Relaxed structures: Ibam Ba2ZnAs2(010) on Fm-3m Mg2Ge(110)

2 cells of Ba2ZnAs2(010) on 3 of Mg2Ge(110), with [001] along [001]; the film is strained by −2.2% and −3.1% in the plane and +1.8% along its normal. The learned potential PET-MAD placed the film on the substrate, for up to three pairs of terminations. DFT then relaxed up to 6 Å on each side of the interface, with the rest of the substrate held and the rest of the film rigid, and the same atoms of each slab alone.

The interface (32 As, 32 Ba, 30 Ge, 60 Mg and 16 Zn atoms), relaxed in r2SCAN+rVV10:
170
Lattice="0 6.3425 0 -13.4545 0 0 0 0 60.48" pbc="T T F"
Ge -11.211 3.172 6.628
Ge -6.726 3.172 6.628
Ge -2.241 3.172 6.628
Mg -8.969 1.714 6.721
Mg -4.484 1.714 6.721
Mg 0.001 1.714 6.721
Mg -8.969 4.628 6.723
Mg -4.484 4.628 6.723
Mg 0.001 4.628 6.723
Ge -8.97 0 8.843
Ge -4.485 0 8.843
Ge 0 0 8.843
Mg -11.212 1.612 8.875
Mg -6.727 1.612 8.875
Mg -2.242 1.612 8.875
Mg -11.211 4.731 8.874
Mg -6.726 4.731 8.874
Mg -2.241 4.731 8.874
Mg -8.97 1.586 11.141
Mg -4.485 1.586 11.141
Mg 0 1.586 11.141
Ge -11.212 3.171 11.141
Ge -6.727 3.171 11.141
Ge -2.242 3.171 11.141
Mg -8.97 4.757 11.141
Mg -4.485 4.757 11.141
Mg 0 4.757 11.141
Ge -8.97 0 13.384
Ge -4.485 0 13.384
Ge 0 0 13.384
Mg -11.212 1.586 13.384
Mg -6.727 1.586 13.384
Mg -2.242 1.586 13.384
Mg -11.212 4.757 13.384
Mg -6.727 4.757 13.384
Mg -2.242 4.757 13.384
Mg -8.97 1.586 15.626
Mg -4.485 1.586 15.626
Mg 0 1.586 15.626
Ge -11.212 3.171 15.626
Ge -6.727 3.171 15.626
Ge -2.242 3.171 15.626
Mg -8.97 4.757 15.626
Mg -4.485 4.757 15.626
Mg 0 4.757 15.626
Ge -8.97 0 17.868
Ge -4.485 0 17.868
Ge 0 0 17.868
Mg -11.212 1.586 17.868
Mg -6.727 1.586 17.868
Mg -2.242 1.586 17.868
Mg -11.212 4.757 17.868
Mg -6.727 4.757 17.868
Mg -2.242 4.757 17.868
Mg -8.97 1.586 20.111
Mg -4.485 1.586 20.111
Mg 0 1.586 20.111
Ge -11.212 3.171 20.111
Ge -6.727 3.171 20.111
Ge -2.242 3.171 20.111
Mg -8.97 4.757 20.111
Mg -4.485 4.757 20.111
Mg 0 4.757 20.111
Ge -8.97 0 22.289
Ge -0.02 0 22.345
Mg -11.251 1.591 22.334
Mg -6.689 4.75 22.336
Ge -4.466 6.341 22.345
Mg -6.72 1.56 22.37
Mg -2.208 1.589 22.375
Mg -11.22 4.782 22.368
Mg -2.277 4.754 22.375
Mg -9.088 1.591 24.507
Mg -8.854 4.751 24.507
Mg -4.322 1.508 24.607
Ge -6.707 3.148 24.624
Ge -11.235 3.191 24.613
Mg -0.162 4.83 24.606
Mg -0.004 1.641 24.674
Mg -4.483 4.697 24.672
Ge -2.244 3.17 24.84
Mg -6.712 1.014 26.05
Mg -11.229 5.321 26.053
Ge -8.973 0.001 26.721
Ge -13.358 0.21 26.87
Ge -4.583 6.127 26.868
Mg -10.962 1.719 27.114
Mg -6.989 4.623 27.119
Mg -2.613 1.512 27.241
Mg -1.887 4.837 27.226
Ba -6.954 1.46 29.438
Ba -10.992 4.884 29.449
Ba -0.141 1.607 29.808
Ba -4.346 4.738 29.81
As -10.388 1.678 30.019
As -7.554 4.663 30.018
As -3.531 1.634 30.058
As -0.96 4.711 30.056
Zn -8.971 3.17 31.424
Zn -8.97 6.342 31.428
Zn -2.243 0.001 31.544
Zn -2.243 3.172 31.592
As -7.608 1.56 32.889
As -10.332 4.779 32.89
As -0.869 1.566 33.058
As -3.617 4.778 33.06
Ba -10.991 1.601 33.409
Ba -4.314 1.588 33.419
Ba -6.951 4.739 33.411
Ba -0.172 4.755 33.421
Ba -7.662 1.577 36.41
Ba -0.935 1.577 36.41
Ba -10.283 4.758 36.413
Ba -3.556 4.758 36.413
As -10.992 1.595 36.856
As -4.265 1.595 36.856
As -6.958 4.736 36.862
As -0.23 4.736 36.862
Zn -12.333 3.165 38.343
Zn -5.606 3.165 38.343
Zn -12.336 6.34 38.331
Zn -5.609 6.34 38.331
As -6.955 1.567 39.811
As -0.228 1.567 39.811
As -10.985 4.766 39.809
As -4.258 4.766 39.809
Ba -10.28 1.584 40.261
Ba -3.552 1.584 40.261
Ba -7.661 4.75 40.258
Ba -0.934 4.75 40.258
Ba -11.026 4.748 43.249
Ba -4.299 4.748 43.249
Ba -6.92 1.587 43.251
Ba -0.193 1.587 43.251
As -10.321 1.565 43.7
As -3.594 1.565 43.7
As -7.629 4.767 43.694
As -0.901 4.767 43.694
Zn -8.972 3.168 45.169
Zn -2.245 3.168 45.169
Zn -8.97 6.337 45.181
Zn -2.243 6.337 45.181
As -7.622 1.594 46.648
As -0.894 1.594 46.648
As -10.319 4.738 46.65
As -3.591 4.738 46.65
Ba -11.024 1.579 47.096
Ba -4.297 1.579 47.096
Ba -6.916 4.755 47.1
Ba -0.189 4.755 47.1
Ba -7.675 1.585 50.033
Ba -0.948 1.585 50.033
Ba -10.278 4.753 50.039
Ba -3.551 4.753 50.039
As -10.972 1.579 50.523
As -4.244 1.579 50.523
As -6.985 4.753 50.527
As -0.258 4.753 50.527
Zn -12.337 3.169 51.938
Zn -5.61 3.169 51.938
Zn -12.341 6.341 51.941
Zn -5.614 6.341 51.941
As -6.995 1.583 53.398
As -0.268 1.583 53.398
As -10.959 4.75 53.399
As -4.232 4.75 53.399
Ba -10.39 1.581 53.897
Ba -3.663 1.581 53.897
Ba -7.561 4.755 53.898
Ba -0.834 4.755 53.898

The strained slab of Ibam Ba2ZnAs2(010) alone (32 As, 32 Ba and 16 Zn atoms), relaxed in r2SCAN+rVV10:
80
Lattice="0 6.3425 0 -13.4545 0 0 0 0 38.4" pbc="T T F"
Ba -6.987 1.621 7.076
Ba -0.26 1.621 7.078
Ba -10.912 4.792 7.076
Ba -4.185 4.793 7.076
As -10.362 1.62 7.551
As -3.635 1.621 7.552
As -7.537 4.791 7.553
As -0.81 4.792 7.553
Zn -8.949 0.033 8.996
Zn -2.222 0.035 8.997
Zn -8.952 3.205 8.996
Zn -2.224 3.206 8.997
As -7.582 1.617 10.431
As -0.854 1.618 10.432
As -10.322 4.79 10.431
As -3.594 4.791 10.432
Ba -11.016 1.616 10.877
Ba -4.29 1.617 10.877
Ba -6.888 4.785 10.881
Ba -0.161 4.786 10.882
Ba -7.652 1.58 13.864
Ba -0.925 1.58 13.864
Ba -10.274 4.761 13.866
Ba -3.546 4.761 13.866
As -10.982 1.599 14.309
As -4.255 1.599 14.309
As -6.948 4.74 14.316
As -0.22 4.74 14.316
Zn -12.326 0.001 15.784
Zn -5.599 0.001 15.784
Zn -12.323 3.169 15.796
Zn -5.596 3.169 15.796
As -6.945 1.57 17.265
As -0.218 1.57 17.265
As -10.975 4.769 17.263
As -4.248 4.769 17.263
Ba -10.27 1.587 17.715
Ba -3.542 1.587 17.715
Ba -7.651 4.753 17.711
Ba -0.924 4.753 17.711
Ba -6.91 1.59 20.705
Ba -0.183 1.59 20.705
Ba -11.016 4.752 20.702
Ba -4.289 4.752 20.702
As -7.619 4.77 21.148
As -0.891 4.77 21.148
As -10.311 1.568 21.154
As -3.584 1.568 21.154
Zn -8.962 3.172 22.622
Zn -2.235 3.172 22.622
Zn -8.96 6.34 22.635
Zn -2.232 6.34 22.635
As -7.612 1.598 24.101
As -0.884 1.598 24.101
As -10.309 4.741 24.103
As -3.581 4.741 24.103
Ba -11.014 1.582 24.549
Ba -4.287 1.582 24.549
Ba -6.906 4.758 24.553
Ba -0.179 4.758 24.553
Ba -7.665 1.588 27.486
Ba -0.938 1.588 27.486
Ba -10.268 4.756 27.492
Ba -3.541 4.756 27.492
As -10.962 1.582 27.976
As -4.234 1.582 27.976
As -6.975 4.756 27.98
As -0.248 4.756 27.98
Zn -12.331 0.002 29.395
Zn -5.604 0.002 29.395
Zn -12.327 3.173 29.392
Zn -5.6 3.173 29.392
As -6.985 1.586 30.852
As -0.258 1.586 30.852
As -10.949 4.754 30.852
As -4.222 4.754 30.852
Ba -10.38 1.584 31.35
Ba -3.653 1.584 31.35
Ba -7.551 4.758 31.351
Ba -0.824 4.758 31.351
